Relaxed structures: P63/mmc Hf2S(0001) on P-3c1 Mg4Nb2O9(0001)

7 cells of Hf2S(0001) on 3 of Mg4Nb2O9(0001), with [41-50] along [1-100]; the film is strained by −0.1% and −0.1% in the plane and −0.1% along its normal. The learned potential PET-MAD placed the film on the substrate, for up to three pairs of terminations. DFT then relaxed up to 6 Å on each side of the interface, with the rest of the substrate held and the rest of the film rigid, and the same atoms of each slab alone.

The strained slab of P63/mmc Hf2S(0001) alone (28 Hf and 14 S atoms), relaxed in r2SCAN+rVV10:
42
Lattice="0 8.899 0 -7.7067 -4.4495 0 0 0 23.04" pbc="T T F"
Hf -5.509 -1.91 6.618
Hf -0.004 -0.003 6.618
Hf -3.307 0.633 6.618
Hf -6.61 1.269 6.618
Hf -1.105 3.176 6.618
Hf -4.408 3.811 6.618
Hf -2.206 6.354 6.618
Hf -3.675 -1.271 8.941
Hf -6.978 -0.635 8.941
Hf -1.473 1.272 8.941
Hf -4.776 1.907 8.941
Hf -2.574 4.45 8.941
Hf -5.877 5.085 8.941
Hf -0.372 6.992 8.941
S -7.344 -2.545 10.713
S -1.84 -0.638 10.713
S -5.142 -0.003 10.713
S -2.941 2.54 10.713
S -6.243 3.175 10.713
S -0.739 5.082 10.713
S -4.042 5.718 10.713
Hf -3.672 -1.275 12.475
Hf -6.975 -0.639 12.475
Hf -1.47 1.268 12.475
Hf -4.773 1.903 12.475
Hf -2.571 4.446 12.475
Hf -5.874 5.081 12.475
Hf -0.37 6.988 12.475
Hf -5.506 -1.914 14.885
Hf -3.304 0.629 14.885
Hf -6.607 1.265 14.885
Hf -1.102 3.171 14.885
Hf -4.405 3.807 14.885
Hf -2.203 6.35 14.885
Hf -0.001 8.892 14.885
S -7.34 -2.553 16.421
S -1.835 -0.646 16.421
S -5.138 -0.01 16.421
S -2.936 2.532 16.421
S -6.239 3.168 16.421
S -0.734 5.075 16.421
S -4.037 5.711 16.421
